Relaxed structures from a DFT study of MeSO3H adsorbed on Mo(110), with half a layer of O in threefold hollows (2×1)

They can include metastable forms and reference structures, such as a clean host or a free molecule. Learned potentials proposed many of the starting structures, and made any amorphous part.

A slab (CH4Mo64O11S), relaxed in rev-vdW-DF2 with the first 32 atoms held:
81
Lattice="10.9054 0 0 -3.6351 10.2817 0 0 0 29.0377" pbc="T T F"
Mo 0.909 1.286 5.007
Mo 3.635 1.286 5.007
Mo 6.361 1.286 5.007
Mo 9.088 1.286 5.007
Mo 0 3.856 5.007
Mo 2.727 3.856 5.007
Mo 5.453 3.856 5.007
Mo 8.179 3.856 5.007
Mo -0.909 6.426 5.007
Mo 1.817 6.426 5.007
Mo 4.544 6.426 5.007
Mo 7.27 6.426 5.007
Mo -1.817 8.997 5.007
Mo 0.909 8.997 5.007
Mo 3.635 8.997 5.007
Mo 6.361 8.997 5.007
Mo 0 0 7.232
Mo 2.727 0 7.232
Mo 5.453 0 7.232
Mo 8.179 0 7.232
Mo -0.909 2.57 7.232
Mo 1.817 2.57 7.232
Mo 4.544 2.57 7.232
Mo 7.27 2.57 7.232
Mo -1.817 5.141 7.232
Mo 0.909 5.141 7.232
Mo 3.635 5.141 7.232
Mo 6.361 5.141 7.232
Mo -2.727 7.711 7.232
Mo 0 7.711 7.232
Mo 2.727 7.711 7.232
Mo 5.453 7.711 7.232
Mo 3.616 1.3 9.437
Mo 9.064 1.306 9.424
Mo 8.15 3.875 9.434
Mo 7.249 6.441 9.435
Mo 0.898 9.006 9.444
Mo 6.352 9.019 9.427
Mo 0.906 1.289 9.488
Mo 6.351 1.297 9.49
Mo -0.011 3.854 9.48
Mo 2.706 3.874 9.455
Mo 5.428 3.883 9.513
Mo -0.903 6.425 9.495
Mo 1.81 6.436 9.469
Mo 4.531 6.443 9.525
Mo -1.815 8.999 9.497
Mo 3.636 9.013 9.474
Mo 5.346 0.097 11.631
Mo 10.801 0.088 11.632
Mo 9.867 2.646 11.617
Mo 8.945 5.228 11.635
Mo 8.066 7.798 11.644
Mo 1.806 2.515 11.693
Mo 7.267 2.551 11.703
Mo 4.426 2.653 11.657
Mo 0.901 5.101 11.719
Mo 6.386 5.11 11.723
Mo 3.49 5.164 11.725
Mo -0.005 7.684 11.707
Mo 5.475 7.705 11.673
Mo 2.614 7.812 11.67
Mo -0.888 10.248 11.708
Mo 4.555 10.262 11.678
O 1.315 0.896 12.835
O 6.776 0.915 12.824
O 0.362 3.423 12.825
O -0.539 6.028 12.838
O -1.411 8.623 12.846
O 4.154 8.665 12.835
O 5.856 3.482 12.858
O 5.036 6.073 13.021
O 2.288 5.211 13.611
O 1.819 7.617 13.84
H 4.841 6.189 13.986
S 2.251 6.398 14.588
H 0.031 5.887 15.104
O 3.517 6.509 15.294
C 0.942 6.005 15.706
H 1.213 5.077 16.224
H 0.855 6.842 16.409

A slab (CH4Mo64O11S), relaxed in vdW-DF2 with the first 32 atoms held:
81
Lattice="11.1831 0 0 -3.7277 10.5435 0 0 0 29.7772" pbc="T T F"
Mo 0.932 1.318 5.134
Mo 3.727 1.318 5.134
Mo 6.523 1.318 5.134
Mo 9.319 1.318 5.134
Mo 0 3.954 5.134
Mo 2.796 3.954 5.134
Mo 5.592 3.954 5.134
Mo 8.387 3.954 5.134
Mo -0.932 6.59 5.134
Mo 1.864 6.59 5.134
Mo 4.66 6.59 5.134
Mo 7.456 6.59 5.134
Mo -1.864 9.226 5.134
Mo 0.932 9.226 5.134
Mo 3.727 9.226 5.134
Mo 6.523 9.226 5.134
Mo 0 0 7.417
Mo 2.796 0 7.417
Mo 5.592 0 7.417
Mo 8.387 0 7.417
Mo -0.932 2.636 7.417
Mo 1.864 2.636 7.417
Mo 4.66 2.636 7.417
Mo 7.456 2.636 7.417
Mo -1.864 5.272 7.417
Mo 0.932 5.272 7.417
Mo 3.727 5.272 7.417
Mo 6.523 5.272 7.417
Mo -2.796 7.907 7.417
Mo 0 7.907 7.417
Mo 2.796 7.907 7.417
Mo 5.592 7.907 7.417
Mo 0.933 1.323 9.732
Mo 3.71 1.334 9.681
Mo 6.517 1.329 9.734
Mo 9.294 1.341 9.661
Mo -0.007 3.954 9.723
Mo 2.776 3.974 9.697
Mo 8.358 3.976 9.675
Mo -0.922 6.59 9.736
Mo 1.862 6.604 9.715
Mo 7.434 6.606 9.675
Mo -1.86 9.23 9.738
Mo 0.922 9.236 9.682
Mo 3.729 9.242 9.72
Mo 6.514 9.251 9.665
Mo 5.567 3.983 9.757
Mo 4.649 6.606 9.781
Mo 5.47 0.077 11.934
Mo 11.061 0.091 11.926
Mo 10.101 2.707 11.913
Mo 9.154 5.361 11.933
Mo 8.253 7.993 11.942
Mo 1.868 2.564 11.997
Mo 7.469 2.6 12.005
Mo 4.522 2.724 11.955
Mo 0.937 5.216 12.014
Mo 6.571 5.229 12.026
Mo 3.555 5.269 12.033
Mo 0.001 7.865 11.994
Mo 5.639 7.895 11.977
Mo 2.65 8.015 11.983
Mo -0.891 10.496 12.012
Mo 4.693 10.515 11.979
O 1.344 0.905 13.132
O 6.939 0.924 13.119
O 0.361 3.495 13.117
O -0.55 6.171 13.13
O -1.451 8.829 13.139
O 4.271 8.883 13.13
O 6.007 3.561 13.154
O 5.168 6.217 13.341
O 2.377 5.319 13.998
H 5.029 6.298 14.31
O 1.961 7.75 14.264
S 2.354 6.502 15.008
H 0.094 6.025 15.502
O 3.614 6.574 15.751
C 0.991 6.107 16.114
H 1.233 5.169 16.608
H 0.916 6.924 16.829
